Relaxed structures from a DFT study of these cases:
- a 2-atom Sn cluster on Si(111), with one H on each top Si atom
- a single Sn adatom on Si(111), with one H on each top Si atom
- a 3-atom Sn cluster on Si(111), with one H on each top Si atom
- a 4-atom Sn cluster on Si(111), with one H on each top Si atom
- a 5-atom Sn cluster on Si(111), with one H on each top Si atom
- a 6-atom Sn cluster on Si(111), with one H on each top Si atom

They can include metastable forms and reference structures, such as a clean host or a free molecule. Learned potentials proposed many of the starting structures, and made any amorphous part.

A slab (H18Si54Sn, net moment 2 μB), relaxed in r2SCAN+rVV10 with the first 27 atoms held:
73
Lattice="11.531 0 0 -5.7655 9.9861 0 0 0 28.5" pbc="T T F"
H 1.922 1.11 2
H 5.766 1.11 2
H 9.609 1.11 2
H 0 4.438 2
H 3.844 4.438 2
H 7.687 4.438 2
H -1.922 7.767 2
H 1.922 7.767 2
H 5.766 7.767 2
Si 1.922 1.11 3.496
Si 5.766 1.11 3.496
Si 9.609 1.11 3.496
Si 0 4.438 3.496
Si 3.844 4.438 3.496
Si 7.687 4.438 3.496
Si -1.922 7.767 3.496
Si 1.922 7.767 3.496
Si 5.766 7.767 3.496
Si 0 0 4.28
Si 3.844 0 4.28
Si 7.687 0 4.28
Si -1.922 3.329 4.28
Si 1.922 3.329 4.28
Si 5.766 3.329 4.28
Si -3.844 6.657 4.28
Si 0 6.657 4.28
Si 3.844 6.657 4.28
Si 0.002 0.001 6.632
Si 3.833 0.002 6.635
Si 7.688 0.005 6.622
Si -1.922 3.331 6.631
Si 1.921 3.33 6.633
Si 5.763 3.333 6.634
Si -3.844 6.665 6.641
Si -0.003 6.654 6.633
Si 3.844 6.657 6.633
Si -0.004 2.221 7.424
Si 3.841 2.222 7.428
Si 7.684 2.221 7.416
Si -1.927 5.548 7.435
Si 1.919 5.55 7.427
Si 5.766 5.553 7.434
Si -0.002 8.882 7.398
Si 3.839 8.881 7.41
Si -3.852 8.882 7.456
Si 0.015 8.893 9.742
Si -0.004 2.22 9.778
Si 3.838 2.225 9.783
Si 7.685 2.222 9.766
Si -1.926 5.531 9.8
Si 1.917 5.552 9.781
Si 5.762 5.552 9.792
Si -3.853 8.886 9.84
Si 3.838 8.884 9.756
Si 5.76 1.116 10.543
Si 9.6 1.112 10.54
Si -1.904 7.767 10.511
Si 1.918 7.777 10.536
Si 1.916 1.131 10.573
Si 0.002 4.436 10.559
Si 3.836 4.445 10.553
Si 7.673 4.429 10.564
Si 5.736 7.77 10.564
H 5.768 1.098 12.038
H 9.593 1.105 12.035
H 3.83 4.444 12.049
H 1.906 7.797 12.031
H -1.397 7.901 12.021
H 1.905 1.173 12.067
H 0.005 4.432 12.055
H 7.663 4.377 12.057
H 5.624 7.787 12.055
Sn -2.973 7.537 13.197

A slab (H18Si54Sn, net moment 2 μB), relaxed in r2SCAN+rVV10 with the first 27 atoms held:
73
Lattice="11.531 0 0 -5.7655 9.9861 0 0 0 28.5" pbc="T T F"
H 1.922 1.11 2
H 5.766 1.11 2
H 9.609 1.11 2
H 0 4.438 2
H 3.844 4.438 2
H 7.687 4.438 2
H -1.922 7.767 2
H 1.922 7.767 2
H 5.766 7.767 2
Si 1.922 1.11 3.496
Si 5.766 1.11 3.496
Si 9.609 1.11 3.496
Si 0 4.438 3.496
Si 3.844 4.438 3.496
Si 7.687 4.438 3.496
Si -1.922 7.767 3.496
Si 1.922 7.767 3.496
Si 5.766 7.767 3.496
Si 0 0 4.28
Si 3.844 0 4.28
Si 7.687 0 4.28
Si -1.922 3.329 4.28
Si 1.922 3.329 4.28
Si 5.766 3.329 4.28
Si -3.844 6.657 4.28
Si 0 6.657 4.28
Si 3.844 6.657 4.28
Si 3.841 0.006 6.636
Si 1.93 3.328 6.631
Si 5.761 3.328 6.628
Si 9.605 3.333 6.617
Si -3.844 6.657 6.626
Si 0 6.66 6.629
Si 3.843 6.657 6.628
Si 1.918 9.984 6.628
Si 5.765 9.981 6.628
Si -0.003 2.221 7.383
Si 3.846 2.221 7.446
Si 7.688 2.221 7.396
Si -1.922 5.548 7.405
Si 1.921 5.548 7.413
Si 5.765 5.547 7.411
Si -3.844 8.873 7.42
Si -0.005 8.878 7.421
Si 3.841 8.876 7.413
Si -0.023 2.232 9.723
Si 7.687 2.223 9.738
Si 3.844 2.223 9.829
Si -1.924 5.546 9.752
Si 1.92 5.55 9.764
Si 5.763 5.543 9.761
Si -3.85 8.852 9.78
Si -0.006 8.876 9.775
Si 3.839 8.876 9.764
Si 1.892 1.099 10.482
Si 5.786 1.107 10.539
Si 9.603 1.113 10.509
Si -0.003 4.437 10.516
Si 7.688 4.435 10.515
Si 3.839 4.454 10.549
Si -1.92 7.755 10.541
Si 1.918 7.767 10.528
Si 5.751 7.757 10.534
H 5.903 1.118 12.029
H 9.614 1.133 12.005
H 1.387 1.19 11.999
H -0.008 4.413 12.012
H 7.691 4.426 12.011
H 3.848 4.498 12.043
H -1.915 7.705 12.034
H 1.923 7.765 12.024
H 5.747 7.752 12.029
Sn 3.006 0.91 13.137

A slab (H18Si54Sn, net moment 2 μB), relaxed in r2SCAN+rVV10 with the first 27 atoms held:
73
Lattice="11.531 0 0 -5.7655 9.9861 0 0 0 28.5" pbc="T T F"
H 1.922 1.11 2
H 5.766 1.11 2
H 9.609 1.11 2
H 0 4.438 2
H 3.844 4.438 2
H 7.687 4.438 2
H -1.922 7.767 2
H 1.922 7.767 2
H 5.766 7.767 2
Si 1.922 1.11 3.496
Si 5.766 1.11 3.496
Si 9.609 1.11 3.496
Si 0 4.438 3.496
Si 3.844 4.438 3.496
Si 7.687 4.438 3.496
Si -1.922 7.767 3.496
Si 1.922 7.767 3.496
Si 5.766 7.767 3.496
Si 0 0 4.28
Si 3.844 0 4.28
Si 7.687 0 4.28
Si -1.922 3.329 4.28
Si 1.922 3.329 4.28
Si 5.766 3.329 4.28
Si -3.844 6.657 4.28
Si 0 6.657 4.28
Si 3.844 6.657 4.28
Si 7.69 0.007 6.635
Si 1.925 3.332 6.617
Si 5.77 3.328 6.627
Si 9.601 3.328 6.63
Si -3.842 6.657 6.628
Si 0.001 6.66 6.628
Si 3.845 6.657 6.626
Si -1.917 9.984 6.628
Si 5.767 9.981 6.627
Si 0.002 2.221 7.384
Si 3.844 2.221 7.395
Si 7.685 2.222 7.446
Si -1.92 5.548 7.414
Si 1.922 5.547 7.404
Si 5.766 5.548 7.41
Si -3.84 8.876 7.413
Si 0.006 8.878 7.421
Si 3.844 8.874 7.417
Si 0.026 2.23 9.724
Si 3.847 2.222 9.737
Si 7.691 2.222 9.828
Si -1.919 5.549 9.764
Si 1.925 5.543 9.75
Si 5.769 5.542 9.76
Si -3.837 8.875 9.763
Si 0.007 8.876 9.775
Si 3.85 8.851 9.774
Si 1.931 1.113 10.509
Si 5.749 1.107 10.538
Si 9.641 1.096 10.481
Si 0.004 4.437 10.516
Si 3.845 4.434 10.515
Si 7.693 4.453 10.549
Si -1.916 7.766 10.528
Si 1.921 7.752 10.536
Si 5.779 7.758 10.532
H 1.921 1.133 12.005
H 5.634 1.118 12.029
H 10.159 1.163 11.999
H 0.013 4.415 12.012
H 3.84 4.426 12.01
H 7.685 4.501 12.042
H 1.922 7.706 12.029
H -1.92 7.763 12.023
H 5.778 7.759 12.027
Sn 8.53 0.935 13.124

A slab (H18Si54Sn, net moment 2 μB), relaxed in PBEsol with the first 27 atoms held:
73
Lattice="11.531 0 0 -5.7655 9.9861 0 0 0 28.5" pbc="T T F"
H 1.922 1.11 2
H 5.766 1.11 2
H 9.609 1.11 2
H 0 4.438 2
H 3.844 4.438 2
H 7.687 4.438 2
H -1.922 7.767 2
H 1.922 7.767 2
H 5.766 7.767 2
Si 1.922 1.11 3.496
Si 5.766 1.11 3.496
Si 9.609 1.11 3.496
Si 0 4.438 3.496
Si 3.844 4.438 3.496
Si 7.687 4.438 3.496
Si -1.922 7.767 3.496
Si 1.922 7.767 3.496
Si 5.766 7.767 3.496
Si 0 0 4.28
Si 3.844 0 4.28
Si 7.687 0 4.28
Si -1.922 3.329 4.28
Si 1.922 3.329 4.28
Si 5.766 3.329 4.28
Si -3.844 6.657 4.28
Si 0 6.657 4.28
Si 3.844 6.657 4.28
Si 3.841 0.013 6.635
Si -1.925 3.337 6.613
Si 1.936 3.322 6.633
Si 5.755 3.325 6.625
Si -0.002 6.66 6.626
Si 3.84 6.655 6.625
Si 7.685 6.651 6.619
Si 1.915 9.984 6.625
Si 5.761 9.981 6.625
Si -0.005 2.223 7.377
Si 7.687 2.224 7.376
Si 1.919 5.545 7.405
Si 5.762 5.544 7.402
Si -1.923 5.55 7.402
Si -3.846 8.869 7.394
Si -0.008 8.879 7.416
Si 3.837 8.875 7.405
Si 3.849 2.222 7.47
Si -0.058 2.249 9.717
Si 7.687 2.231 9.712
Si 5.753 5.538 9.747
Si -1.934 5.56 9.748
Si -3.863 8.835 9.74
Si 1.915 5.547 9.752
Si -0.008 8.869 9.769
Si 3.832 8.875 9.752
Si 3.832 2.207 9.893
Si 1.845 1.079 10.415
Si 5.802 1.097 10.529
Si 9.584 1.112 10.497
Si 7.682 4.438 10.5
Si -0.014 4.452 10.51
Si -1.932 7.773 10.538
Si 1.915 7.762 10.517
Si 5.744 7.752 10.514
Si 3.831 4.458 10.551
H 1.514 1.066 11.974
H 6.015 1.113 12.031
H 9.586 1.137 12.005
H -0.016 4.426 12.017
H 7.683 4.418 12.008
H -1.949 7.732 12.044
H 1.923 7.758 12.024
H 5.759 7.76 12.021
H 3.845 4.55 12.055
Sn 3.419 1.105 12.784

A slab (H18Si54Sn, net moment 2 μB), relaxed in rev-vdW-DF2 with the first 27 atoms held:
73
Lattice="11.531 0 0 -5.7655 9.9861 0 0 0 28.5" pbc="T T F"
H 1.922 1.11 2
H 5.766 1.11 2
H 9.609 1.11 2
H 0 4.438 2
H 3.844 4.438 2
H 7.687 4.438 2
H -1.922 7.767 2
H 1.922 7.767 2
H 5.766 7.767 2
Si 1.922 1.11 3.496
Si 5.766 1.11 3.496
Si 9.609 1.11 3.496
Si 0 4.438 3.496
Si 3.844 4.438 3.496
Si 7.687 4.438 3.496
Si -1.922 7.767 3.496
Si 1.922 7.767 3.496
Si 5.766 7.767 3.496
Si 0 0 4.28
Si 3.844 0 4.28
Si 7.687 0 4.28
Si -1.922 3.329 4.28
Si 1.922 3.329 4.28
Si 5.766 3.329 4.28
Si -3.844 6.657 4.28
Si 0 6.657 4.28
Si 3.844 6.657 4.28
Si 3.84 0.008 6.645
Si 1.932 3.328 6.64
Si 5.76 3.328 6.635
Si 9.605 3.333 6.625
Si -0.001 6.66 6.637
Si 3.842 6.657 6.637
Si 7.686 6.656 6.634
Si 1.917 9.984 6.637
Si 5.764 9.981 6.636
Si -0.003 2.222 7.399
Si 7.687 2.222 7.41
Si -1.923 5.548 7.422
Si 1.919 5.548 7.431
Si 5.764 5.547 7.428
Si -3.845 8.873 7.434
Si -0.007 8.879 7.439
Si 3.839 8.876 7.43
Si 3.847 2.222 7.467
Si -0.032 2.235 9.747
Si 7.683 2.224 9.759
Si -1.929 5.548 9.777
Si 1.916 5.549 9.79
Si 5.759 5.542 9.785
Si -3.854 8.85 9.798
Si -0.01 8.876 9.801
Si 3.836 8.876 9.789
Si 3.839 2.221 9.863
Si 1.881 1.096 10.506
Si 9.596 1.114 10.541
Si -0.008 4.441 10.55
Si 7.684 4.435 10.547
Si 5.785 1.107 10.573
Si 3.835 4.454 10.585
Si -1.925 7.758 10.574
Si 1.915 7.767 10.561
Si 5.748 7.756 10.565
H 9.607 1.135 12.048
H 1.399 1.154 12.036
H 5.915 1.121 12.074
H -0.015 4.417 12.056
H 7.687 4.423 12.053
H 3.846 4.504 12.089
H -1.926 7.711 12.078
H 1.92 7.765 12.068
H 5.748 7.753 12.072
Sn 3.082 0.937 13.173

A slab (H18Si54Sn2), relaxed in r2SCAN+rVV10 with the first 27 atoms held:
74
Lattice="11.531 0 0 -5.7655 9.9861 0 0 0 28.5" pbc="T T F"
H 1.922 1.11 2
H 5.766 1.11 2
H 9.609 1.11 2
H 0 4.438 2
H 3.844 4.438 2
H 7.687 4.438 2
H -1.922 7.767 2
H 1.922 7.767 2
H 5.766 7.767 2
Si 1.922 1.11 3.496
Si 5.766 1.11 3.496
Si 9.609 1.11 3.496
Si 0 4.438 3.496
Si 3.844 4.438 3.496
Si 7.687 4.438 3.496
Si -1.922 7.767 3.496
Si 1.922 7.767 3.496
Si 5.766 7.767 3.496
Si 0 0 4.28
Si 3.844 0 4.28
Si 7.687 0 4.28
Si -1.922 3.329 4.28
Si 1.922 3.329 4.28
Si 5.766 3.329 4.28
Si -3.844 6.657 4.28
Si 0 6.657 4.28
Si 3.844 6.657 4.28
Si -0.003 0.007 6.633
Si 7.691 0.006 6.633
Si -1.917 3.333 6.63
Si 1.909 3.324 6.633
Si 5.759 3.334 6.629
Si -0.005 6.658 6.636
Si 3.838 6.66 6.63
Si 7.684 6.66 6.634
Si -1.925 9.984 6.637
Si -0.009 2.22 7.448
Si 3.836 2.222 7.42
Si 7.683 2.233 7.406
Si 1.916 5.545 7.42
Si -1.928 5.55 7.431
Si 5.757 5.553 7.422
Si -3.853 8.88 7.429
Si 0.002 8.883 7.431
Si 3.843 8.877 7.422
Si -0.053 2.2 9.81
Si 3.798 2.228 9.779
Si 7.721 2.233 9.752
Si -1.932 5.547 9.787
Si 1.897 5.522 9.775
Si 5.754 5.559 9.774
Si -3.86 8.879 9.784
Si -0.016 8.866 9.798
Si 3.849 8.915 9.774
Si 5.772 1.144 10.458
Si 3.835 4.449 10.549
Si 7.667 4.443 10.549
Si 1.942 7.761 10.495
Si 1.885 1.108 10.564
Si -0.025 4.426 10.569
Si -1.949 7.765 10.564
Si 5.745 7.774 10.555
Si 9.562 1.101 10.651
H 5.703 1.16 12.002
H 3.828 4.446 12.044
H 7.655 4.435 12.044
H 1.925 7.735 12.015
H 5.75 7.762 12.048
H 1.911 1.105 12.059
H -0.015 4.459 12.063
H -1.963 7.76 12.058
Sn 1.136 9.75 13.192
Sn 9.293 1.249 13.257
H 4.072 9.55 13.524

A slab (H18Si54Sn2), relaxed in r2SCAN+rVV10 with the first 27 atoms held:
74
Lattice="11.531 0 0 -5.7655 9.9861 0 0 0 28.5" pbc="T T F"
H 1.922 1.11 2
H 5.766 1.11 2
H 9.609 1.11 2
H 0 4.438 2
H 3.844 4.438 2
H 7.687 4.438 2
H -1.922 7.767 2
H 1.922 7.767 2
H 5.766 7.767 2
Si 1.922 1.11 3.496
Si 5.766 1.11 3.496
Si 9.609 1.11 3.496
Si 0 4.438 3.496
Si 3.844 4.438 3.496
Si 7.687 4.438 3.496
Si -1.922 7.767 3.496
Si 1.922 7.767 3.496
Si 5.766 7.767 3.496
Si 0 0 4.28
Si 3.844 0 4.28
Si 7.687 0 4.28
Si -1.922 3.329 4.28
Si 1.922 3.329 4.28
Si 5.766 3.329 4.28
Si -3.844 6.657 4.28
Si 0 6.657 4.28
Si 3.844 6.657 4.28
Si 3.842 -0.001 6.629
Si 1.925 3.318 6.631
Si 5.767 3.329 6.622
Si 9.603 3.328 6.622
Si -3.84 6.673 6.625
Si 0.009 6.654 6.636
Si 3.838 6.654 6.635
Si 1.921 9.984 6.629
Si 5.769 9.975 6.624
Si -0.01 2.211 7.384
Si 3.853 2.217 7.413
Si 7.684 2.219 7.41
Si -1.923 5.548 7.398
Si 1.923 5.53 7.444
Si 5.774 5.551 7.393
Si -3.841 8.885 7.437
Si -0.001 8.876 7.416
Si 3.843 8.875 7.414
Si 0.008 2.169 9.721
Si -1.947 5.577 9.747
Si 5.79 5.577 9.737
Si 3.825 2.192 9.762
Si 7.679 2.215 9.759
Si 1.933 5.554 9.831
Si -3.846 8.926 9.798
Si -0.004 8.883 9.766
Si 3.846 8.877 9.764
Si -0.035 4.394 10.433
Si 5.758 1.113 10.535
Si 9.604 1.112 10.519
Si 3.894 4.415 10.49
Si 7.685 4.434 10.516
Si -1.929 7.786 10.534
Si 1.919 7.793 10.548
Si 5.773 7.782 10.535
Si 1.911 1.151 10.618
H 5.767 1.111 12.028
H 9.613 1.125 12.013
H -0.168 4.435 11.974
H 3.997 4.456 11.998
H 7.686 4.45 12.011
H -1.905 7.749 12.029
H 5.747 7.745 12.029
H 1.927 7.844 12.04
Sn 1.72 4.337 13.012
Sn 1.669 1.516 13.194
H 3.407 1.606 13.511

A slab (H18Si54Sn2), relaxed in r2SCAN+rVV10 with the first 27 atoms held:
74
Lattice="11.531 0 0 -5.7655 9.9861 0 0 0 28.5" pbc="T T F"
H 1.922 1.11 2
H 5.766 1.11 2
H 9.609 1.11 2
H 0 4.438 2
H 3.844 4.438 2
H 7.687 4.438 2
H -1.922 7.767 2
H 1.922 7.767 2
H 5.766 7.767 2
Si 1.922 1.11 3.496
Si 5.766 1.11 3.496
Si 9.609 1.11 3.496
Si 0 4.438 3.496
Si 3.844 4.438 3.496
Si 7.687 4.438 3.496
Si -1.922 7.767 3.496
Si 1.922 7.767 3.496
Si 5.766 7.767 3.496
Si 0 0 4.28
Si 3.844 0 4.28
Si 7.687 0 4.28
Si -1.922 3.329 4.28
Si 1.922 3.329 4.28
Si 5.766 3.329 4.28
Si -3.844 6.657 4.28
Si 0 6.657 4.28
Si 3.844 6.657 4.28
Si 0.02 0.004 6.617
Si 3.854 0 6.627
Si 7.682 0.002 6.636
Si 1.909 3.338 6.622
Si 5.773 3.32 6.629
Si 9.596 3.322 6.641
Si 3.85 6.637 6.618
Si -3.837 6.653 6.629
Si 0 6.672 6.64
Si 3.86 8.867 7.337
Si -0.005 2.219 7.414
Si 3.831 2.227 7.372
Si -1.915 5.545 7.421
Si 5.775 5.538 7.411
Si 1.919 5.554 7.418
Si -3.83 8.874 7.408
Si 7.682 2.21 7.466
Si 0.003 8.886 7.464
Si 3.835 2.224 9.702
Si 3.905 8.838 9.659
Si 0.017 2.219 9.771
Si -1.911 5.542 9.774
Si 1.931 5.538 9.776
Si 5.784 5.527 9.76
Si -3.814 8.87 9.757
Si 7.684 2.2 9.859
Si 0.018 8.885 9.855
Si 9.635 1.034 10.463
Si 1.942 1.105 10.512
Si 0.005 4.436 10.549
Si 3.857 4.423 10.514
Si 5.799 7.749 10.507
Si 1.999 7.785 10.48
Si 5.717 1.134 10.566
Si 7.706 4.44 10.561
Si -1.912 7.751 10.56
H 10.016 0.757 11.973
H 1.967 1.119 12.007
H 5.51 1.254 12.036
H 0.009 4.428 12.043
H 3.86 4.391 12.01
H 2.541 7.599 11.971
H 5.75 7.779 12
H 7.686 4.504 12.053
H -1.982 7.739 12.052
Sn 8.508 1.071 13.262
Sn 1.393 8.587 13.253

A slab (H18Si54Sn2), relaxed in r2SCAN+rVV10 with the first 27 atoms held:
74
Lattice="11.531 0 0 -5.7655 9.9861 0 0 0 28.5" pbc="T T F"
H 1.922 1.11 2
H 5.766 1.11 2
H 9.609 1.11 2
H 0 4.438 2
H 3.844 4.438 2
H 7.687 4.438 2
H -1.922 7.767 2
H 1.922 7.767 2
H 5.766 7.767 2
Si 1.922 1.11 3.496
Si 5.766 1.11 3.496
Si 9.609 1.11 3.496
Si 0 4.438 3.496
Si 3.844 4.438 3.496
Si 7.687 4.438 3.496
Si -1.922 7.767 3.496
Si 1.922 7.767 3.496
Si 5.766 7.767 3.496
Si 0 0 4.28
Si 3.844 0 4.28
Si 7.687 0 4.28
Si -1.922 3.329 4.28
Si 1.922 3.329 4.28
Si 5.766 3.329 4.28
Si -3.844 6.657 4.28
Si 0 6.657 4.28
Si 3.844 6.657 4.28
Si 3.847 0.003 6.634
Si 7.687 0.004 6.633
Si 1.937 3.319 6.625
Si 5.765 3.324 6.635
Si 9.605 3.329 6.625
Si -3.844 6.655 6.623
Si -0.005 6.661 6.624
Si 3.845 6.663 6.626
Si 5.762 9.983 6.627
Si 0.004 2.223 7.383
Si 7.688 2.22 7.428
Si -1.923 5.547 7.408
Si 1.919 5.542 7.373
Si 5.766 5.548 7.406
Si -3.843 8.874 7.403
Si 0.001 8.878 7.421
Si 3.84 8.88 7.427
Si 3.854 2.212 7.458
Si -0.007 2.227 9.718
Si 1.912 5.537 9.703
Si -3.851 8.871 9.748
Si 3.859 2.217 9.844
Si 7.67 2.224 9.788
Si -1.927 5.545 9.757
Si 5.764 5.558 9.753
Si -0.01 8.879 9.778
Si 3.831 8.885 9.786
Si 1.893 1.102 10.501
Si 9.616 1.131 10.52
Si 0.002 4.437 10.498
Si 7.679 4.449 10.53
Si 3.832 4.473 10.511
Si 1.91 7.735 10.498
Si -1.933 7.762 10.524
Si 5.759 7.772 10.523
Si 5.798 1.083 10.65
H 1.805 1.062 11.997
H 9.703 1.174 12.011
H 0.028 4.43 11.994
H 7.685 4.472 12.025
H 3.798 4.593 11.999
H 1.901 7.624 11.99
H -1.946 7.754 12.019
H 5.78 7.763 12.019
Sn 6.805 0.26 13.114
Sn 4.46 1.707 13.141
H 6.34 2.134 13.524

A slab (H18Si54Sn2), relaxed in PBEsol with the first 27 atoms held:
74
Lattice="11.531 0 0 -5.7655 9.9861 0 0 0 28.5" pbc="T T F"
H 1.922 1.11 2
H 5.766 1.11 2
H 9.609 1.11 2
H 0 4.438 2
H 3.844 4.438 2
H 7.687 4.438 2
H -1.922 7.767 2
H 1.922 7.767 2
H 5.766 7.767 2
Si 1.922 1.11 3.496
Si 5.766 1.11 3.496
Si 9.609 1.11 3.496
Si 0 4.438 3.496
Si 3.844 4.438 3.496
Si 7.687 4.438 3.496
Si -1.922 7.767 3.496
Si 1.922 7.767 3.496
Si 5.766 7.767 3.496
Si 0 0 4.28
Si 3.844 0 4.28
Si 7.687 0 4.28
Si -1.922 3.329 4.28
Si 1.922 3.329 4.28
Si 5.766 3.329 4.28
Si -3.844 6.657 4.28
Si 0 6.657 4.28
Si 3.844 6.657 4.28
Si 0.024 0.004 6.614
Si 3.854 0.003 6.618
Si 7.679 0.003 6.633
Si 1.905 3.343 6.619
Si 5.773 3.317 6.623
Si 9.592 3.316 6.641
Si 3.853 6.633 6.614
Si -3.832 6.65 6.626
Si 0.002 6.679 6.639
Si 3.863 8.865 7.319
Si -0.006 2.217 7.41
Si 3.828 2.229 7.356
Si -1.909 5.541 7.413
Si 5.78 5.535 7.402
Si 1.921 5.559 7.419
Si -3.825 8.872 7.4
Si 7.674 2.207 7.471
Si -0.004 8.895 7.461
Si 3.933 8.819 9.636
Si 3.854 2.214 9.681
Si 5.801 5.513 9.748
Si -3.793 8.863 9.746
Si 0.037 2.215 9.765
Si -1.897 5.535 9.761
Si 1.947 5.531 9.776
Si 7.702 2.186 9.874
Si 0.04 8.876 9.856
Si 9.659 1.012 10.442
Si 1.963 1.099 10.495
Si 0.018 4.431 10.54
Si 3.873 4.409 10.499
Si -1.892 7.742 10.55
Si 5.826 7.734 10.491
Si 2.026 7.781 10.469
Si 5.731 1.121 10.578
Si 7.724 4.431 10.554
H 10.002 0.714 11.985
H 1.991 1.115 12.003
H 5.449 1.286 12.049
H 0.017 4.424 12.046
H 3.878 4.372 12.006
H 2.6 7.665 11.993
H 5.767 7.77 11.996
H 7.699 4.511 12.057
H -1.969 7.73 12.053
Sn 8.318 1.186 12.998
Sn 1.238 8.669 13.043

A slab (H18Si54Sn2), relaxed in rev-vdW-DF2 with the first 27 atoms held:
74
Lattice="11.531 0 0 -5.7655 9.9861 0 0 0 28.5" pbc="T T F"
H 1.922 1.11 2
H 5.766 1.11 2
H 9.609 1.11 2
H 0 4.438 2
H 3.844 4.438 2
H 7.687 4.438 2
H -1.922 7.767 2
H 1.922 7.767 2
H 5.766 7.767 2
Si 1.922 1.11 3.496
Si 5.766 1.11 3.496
Si 9.609 1.11 3.496
Si 0 4.438 3.496
Si 3.844 4.438 3.496
Si 7.687 4.438 3.496
Si -1.922 7.767 3.496
Si 1.922 7.767 3.496
Si 5.766 7.767 3.496
Si 0 0 4.28
Si 3.844 0 4.28
Si 7.687 0 4.28
Si -1.922 3.329 4.28
Si 1.922 3.329 4.28
Si 5.766 3.329 4.28
Si -3.844 6.657 4.28
Si 0 6.657 4.28
Si 3.844 6.657 4.28
Si 0.022 0.005 6.625
Si 3.855 0 6.633
Si 7.682 0.002 6.644
Si 1.909 3.339 6.629
Si 5.773 3.319 6.636
Si 9.595 3.321 6.649
Si 3.85 6.636 6.626
Si -3.836 6.653 6.637
Si 0.001 6.674 6.649
Si -0.005 2.219 7.431
Si 3.83 2.227 7.386
Si -1.913 5.544 7.437
Si 5.776 5.537 7.427
Si 1.92 5.554 7.436
Si -3.829 8.874 7.424
Si 3.862 8.866 7.35
Si 7.681 2.209 7.484
Si 0.003 8.888 7.481
Si 3.839 2.222 9.723
Si 3.908 8.835 9.68
Si 0.02 2.218 9.794
Si -1.908 5.54 9.797
Si 1.934 5.537 9.802
Si 5.787 5.524 9.783
Si -3.811 8.869 9.78
Si 7.688 2.197 9.885
Si 0.023 8.883 9.879
Si 9.638 1.03 10.495
Si 1.945 1.104 10.542
Si 3.86 4.42 10.545
Si 5.803 7.747 10.537
Si 2.004 7.783 10.516
Si 5.719 1.132 10.599
Si 0.008 4.435 10.581
Si 7.709 4.438 10.592
Si -1.909 7.75 10.591
H 10.023 0.742 12.014
H 1.971 1.118 12.049
H 2.569 7.606 12.013
H 5.756 7.776 12.041
H 5.506 1.256 12.078
H 0.011 4.426 12.086
H 3.863 4.387 12.051
H 7.688 4.503 12.095
H -1.979 7.739 12.093
Sn 8.496 1.093 13.308
Sn 1.37 8.571 13.303

A slab (H18Si54Sn3, net moment 2 μB), relaxed in r2SCAN+rVV10 with the first 27 atoms held:
75
Lattice="11.531 0 0 -5.7655 9.9861 0 0 0 28.5" pbc="T T F"
H 1.922 1.11 2
H 5.766 1.11 2
H 9.609 1.11 2
H 0 4.438 2
H 3.844 4.438 2
H 7.687 4.438 2
H -1.922 7.767 2
H 1.922 7.767 2
H 5.766 7.767 2
Si 1.922 1.11 3.496
Si 5.766 1.11 3.496
Si 9.609 1.11 3.496
Si 0 4.438 3.496
Si 3.844 4.438 3.496
Si 7.687 4.438 3.496
Si -1.922 7.767 3.496
Si 1.922 7.767 3.496
Si 5.766 7.767 3.496
Si 0 0 4.28
Si 3.844 0 4.28
Si 7.687 0 4.28
Si -1.922 3.329 4.28
Si 1.922 3.329 4.28
Si 5.766 3.329 4.28
Si -3.844 6.657 4.28
Si 0 6.657 4.28
Si 3.844 6.657 4.28
Si 3.842 -0.001 6.631
Si 7.687 0.002 6.627
Si 1.922 3.329 6.629
Si 5.766 3.328 6.628
Si 9.607 3.328 6.628
Si -3.844 6.66 6.631
Si 0 6.657 6.629
Si 3.843 6.657 6.629
Si -5.764 9.985 6.631
Si -0.002 2.22 7.406
Si 3.844 2.22 7.409
Si 7.687 2.219 7.413
Si -1.923 5.547 7.408
Si 1.921 5.548 7.412
Si 5.765 5.547 7.409
Si -3.844 8.877 7.424
Si 0 8.878 7.407
Si 3.842 8.878 7.406
Si -0.004 2.221 9.756
Si 3.845 2.221 9.76
Si 7.687 2.219 9.766
Si -1.923 5.544 9.759
Si 1.921 5.548 9.765
Si 5.765 5.545 9.76
Si -3.845 8.877 9.784
Si 0.003 8.879 9.758
Si 3.84 8.879 9.757
Si 1.919 1.121 10.514
Si 5.764 1.11 10.522
Si 9.61 1.109 10.521
Si -0.002 4.438 10.52
Si 3.844 4.438 10.521
Si 7.686 4.439 10.522
Si -1.913 7.763 10.513
Si 1.921 7.768 10.519
Si 5.754 7.763 10.515
H 5.761 1.105 12.018
H 9.616 1.106 12.017
H 1.914 1.152 12.011
H -0.006 4.435 12.016
H 3.847 4.437 12.017
H 7.687 4.443 12.018
H -1.882 7.747 12.011
H 1.921 7.774 12.015
H 5.724 7.751 12.011
Sn -3.904 7.29 14.537
Sn -2.558 9.8 14.548
Sn -5.276 9.639 15.309
